Relaxed structures from a DFT study of a Si dangling bond (backed by three Si, a centre of the Pb family) near the interface of SiO2 on Si0.75Ge0.25(110) strained to Si

They can include metastable forms and reference structures, such as a clean host or a free molecule. Learned potentials proposed many of the starting structures, and made any amorphous part.

A reaction's end (ClGe24H5O73Si128), relaxed in HSE06:
231
Lattice="10.8886 0 0 0 11.5491 0 -0.1192 0.8476 31.2664" pbc="T T T"
Si 1.499 0.324 0.638
Si 1.51 4.099 0.554
Si 7.971 6.084 0.641
Si 7.937 2.171 0.654
Si 2.863 6.043 0.68
Si 1.467 7.906 0.667
Si 2.731 9.885 0.724
Si 2.901 2.208 0.787
Si 8.068 9.944 0.811
Si 6.633 0.228 0.868
Si 6.688 4.143 0.851
Si 6.714 8.039 0.854
Si 0.006 0.308 2.515
Si 9.501 2.208 2.467
Si 0.021 4.127 2.462
Si 9.498 6.028 2.471
Ge 0.018 7.955 2.582
Si 9.544 9.93 2.618
Si 4.028 6.052 2.715
Si 3.993 9.91 2.706
Si 5.348 0.253 2.794
Si 4.051 2.186 2.796
Ge 5.405 4.13 2.822
Ge 5.396 7.997 2.804
Si 1.239 0.273 4.546
Si 8.164 2.197 4.467
Si 1.288 4.166 4.49
Si 8.206 6.047 4.495
Si 6.79 0.294 4.619
Ge 2.613 2.203 4.647
Si 2.671 6.051 4.605
Si 1.304 7.946 4.617
Ge 2.647 9.906 4.644
Ge 8.189 9.907 4.599
Si 6.865 4.134 4.664
Si 6.831 7.947 4.676
Si 10.854 0.245 6.509
Ge 9.472 2.171 6.478
Ge -0.016 4.154 6.494
Si 4.088 6.045 6.5
Si 9.502 6.093 6.461
Si 5.465 0.26 6.558
Ge 4.083 2.21 6.584
Si 5.476 4.148 6.553
Si -0.021 7.983 6.551
Si 5.439 7.974 6.57
Si 4.091 9.901 6.563
Si 9.517 9.89 6.576
Ge 8.128 6.065 8.415
Ge 1.352 0.268 8.467
Si 6.8 0.267 8.481
Si 2.707 2.223 8.52
Si 8.131 2.191 8.462
Si 1.341 4.108 8.477
Si 6.782 4.103 8.485
Ge 2.724 6.052 8.468
Si 1.345 8 8.471
Si 6.753 8.009 8.52
Si 2.747 9.875 8.496
Si 8.152 9.899 8.49
Si 4.019 2.202 10.446
Si 9.496 2.188 10.384
Si -0.005 4.085 10.404
Ge 5.424 4.125 10.447
Si 4.087 6.088 10.422
Ge 9.554 6.065 10.386
Si 0.028 8.023 10.422
Si 9.521 9.9 10.402
Si -0.03 11.82 10.431
Ge 5.413 11.815 10.432
Si 5.438 7.988 10.473
Si 4.045 9.862 10.46
Si 8.143 2.193 12.31
Si 1.326 4.102 12.344
Ge 2.684 6.065 12.343
Si 1.352 11.803 12.347
Si 2.683 2.187 12.364
Si 6.795 4.095 12.396
Ge 8.147 6.055 12.372
Si 1.321 8.024 12.393
Si 6.752 7.993 12.428
Si 2.717 9.902 12.403
Ge 8.174 9.898 12.376
Si 6.788 11.835 12.384
Ge 9.538 2.217 14.238
Si 4.073 2.172 14.253
Si 5.435 4.076 14.306
Si 0.024 4.154 14.296
Ge 4.105 6.068 14.325
Si 9.551 6.07 14.289
Si -0.006 7.98 14.339
Ge 0.03 11.777 14.343
Si 5.428 11.822 14.297
Si 5.429 8.036 14.382
Si 4.037 9.921 14.372
Si 9.502 9.855 14.362
Si 2.79 2.166 16.196
Si 1.472 4.101 16.157
Si 6.778 4.101 16.216
Ge 8.092 6.077 16.17
Si 8.089 9.886 16.239
Si 6.788 11.809 16.207
Ge 8.218 2.19 16.255
Si 2.736 6.038 16.265
Si 1.368 11.848 16.333
Ge 1.309 7.975 16.361
Si 6.678 8.018 16.382
Si 2.719 9.922 16.359
Si 9.521 5.954 18.032
Si 4.232 2.17 18.052
Si 0.187 4.212 18.067
Si 9.681 2.333 18.168
Si 5.492 4.127 18.174
Si 4.033 5.967 18.21
Si 9.406 9.974 18.155
Si -0.038 11.811 18.249
Si 5.492 11.755 18.155
Si 10.671 7.987 18.258
Si 5.269 7.938 18.373
Si 3.989 9.974 18.371
O 8.605 5.504 19.331
O 8.652 2.756 19.382
O 6.405 4.097 19.548
O 0.957 4.413 19.518
O 6.442 11.722 19.495
O 3.128 5.895 19.576
O 8.537 10.124 19.552
O 0.778 11.533 19.642
Cl 3.04 2.13 19.739
O 3.098 10.287 19.73
O 6.077 7.677 19.803
Si 7.977 4.13 19.915
Si 7.424 10.868 20.448
Si 1.898 5.34 20.456
Si 0.299 7.95 20.545
Si 1.763 10.666 20.587
O 1.063 6.599 21.019
O 1.097 9.268 21.034
H 9.863 7.968 21.191
Si 6.103 8.2 21.328
O 6.646 9.722 21.28
O 8.26 4.145 21.477
O 8.052 11.912 21.506
O 2.429 4.525 21.734
O 1.964 11.501 21.946
O 4.629 8.23 22.01
O 6.986 7.233 22.298
O 4.906 3.998 22.588
O 3.061 2.129 22.714
Si 3.314 3.719 22.79
Si 8.702 4.609 22.937
Si 7.659 0.845 22.999
O 6.57 2.027 22.999
O 9.171 6.166 23.011
Si 2.044 0.977 23.192
O 9.929 3.716 23.456
Si 8.098 7.286 23.493
O 0.649 1.665 23.638
Si 6.051 3.43 23.595
Si 4.447 8.343 23.616
O 8.412 8.879 23.664
O 8.979 1.285 23.788
O 7.336 4.394 23.799
O 6.981 11.166 23.764
O 3.213 9.291 23.989
Si 10.167 2.289 24.183
O 4.115 6.876 24.232
O 2.924 4.123 24.317
O 5.825 8.917 24.252
Si 7.22 9.726 24.407
O 2.618 11.758 24.495
H 0.38 9.128 24.849
O 0.776 9.999 24.855
O 5.33 3.286 25.047
Si 2.366 10.239 24.989
O 7.845 6.861 25.056
Si 3.898 3.827 25.585
O 10.098 2.538 25.789
Si 3.625 6.71 25.77
O 2.023 6.966 25.887
O 7.585 9.958 25.961
O 10.306 7.15 26.139
O 9.068 4.889 26.345
O 4.034 5.255 26.344
Si 8.821 6.483 26.294
H 6.661 0.738 26.486
O 3.263 2.708 26.54
O 2.865 10.009 26.517
O 4.393 7.858 26.591
Si 9.46 3.448 26.963
Si 0.816 7.038 26.955
Si 6.766 10.919 26.99
O 5.308 10.298 27.196
Si 4.084 9.282 27.292
O 8.132 2.814 27.647
O 8.148 7.044 27.647
O 1.392 1.312 27.819
O 0.888 5.767 27.917
O 1.002 8.309 27.917
Si 2.66 2.293 27.965
O 10.486 3.596 28.208
O 7.493 10.907 28.432
O 9.882 12.041 28.569
O 2.177 3.635 28.735
O 9.685 9.446 28.733
Si 0.796 4.465 28.838
O 3.759 1.508 28.856
O 7.391 4.967 28.945
O 3.872 8.892 28.851
Si 7.463 3.371 29.013
Si 7.436 6.562 29.006
Si 0.552 12.129 28.983
O 5.942 2.861 29.104
O 5.932 7.155 29.096
Si 0.355 9.194 29.081
O 1.118 10.621 29.149
Si 8.936 10.833 29.099
Si 4.81 2.084 29.936
Si 4.774 7.995 29.858
O 8.315 2.931 30.33
O 8.323 6.991 30.306
O 0.673 1.33 30.414
O 0.552 4.86 30.387
O 0.476 8.532 30.546
O 3.787 6.992 30.661
O 8.838 10.924 30.702
O 5.521 0.926 30.805
O 3.998 3.064 30.932
O 5.518 9.002 30.876
H 3.562 10.751 30.856
H 5.593 5.032 31.003
